Relaxed point defects in ScCaSnMg7 (P4/mmm)

Each is one defect in a periodic cell, named by the atoms that it adds and removes. Nearby atoms may have rearranged, and its site needn't be the most stable one. Unless it was free, the lattice is the bulk crystal's, which may come from another functional.

One interstitial H atom (Ca4HMg28Sc4Sn4, net moment 0.9 μB), relaxed in r2SCAN with the lattice free:
41
Lattice="-4.546 -4.5461 0 -9.0921 0 0 22.7302 0.0001 -23.5784" pbc="T T T"
Sn 13.634 0.001 -21.497
Sn 18.18 0.001 -21.497
Ca 11.361 -2.272 -20.969
Ca 15.907 -2.272 -20.957
Mg 6.815 -4.544 -18.427
Mg 9.087 -2.273 -18.427
Mg 13.636 -2.273 -18.427
Mg 15.907 -0.001 -18.427
Mg 6.815 -2.273 -16.279
Mg 11.361 -2.273 -16.281
Mg 9.088 0.001 -16.219
Mg 13.634 0.001 -16.219
Mg 6.815 -4.545 -14.025
Mg 4.542 -2.273 -14.025
Mg 9.088 -2.273 -14.025
Mg 6.815 0 -14.025
Mg 2.269 -2.273 -11.807
Mg 6.815 -2.273 -11.807
Mg 4.542 0 -11.807
Mg 9.088 0 -11.807
Mg 2.269 -4.545 -9.589
Mg -0.004 -2.273 -9.589
Mg 4.542 -2.273 -9.589
Mg 2.269 0 -9.589
Mg -0.004 0 -7.395
Mg 4.542 0 -7.395
Mg -2.277 -2.273 -7.333
Mg 2.269 -2.273 -7.335
Mg -6.823 -4.544 -5.187
Mg -4.552 -2.273 -5.187
Mg -0.002 -2.273 -5.187
Mg 2.269 -0.001 -5.187
Ca -6.823 -2.273 -2.657
Ca -2.277 -2.273 -2.644
Sn -4.55 0 -2.117
Sn -0.004 0 -2.117
Sc -11.369 -4.521 -0.018
Sc -9.121 -2.273 -0.018
H -6.823 -2.273 -0.018
Sc -4.525 -2.273 -0.018
Sc -2.277 -0.024 -0.018
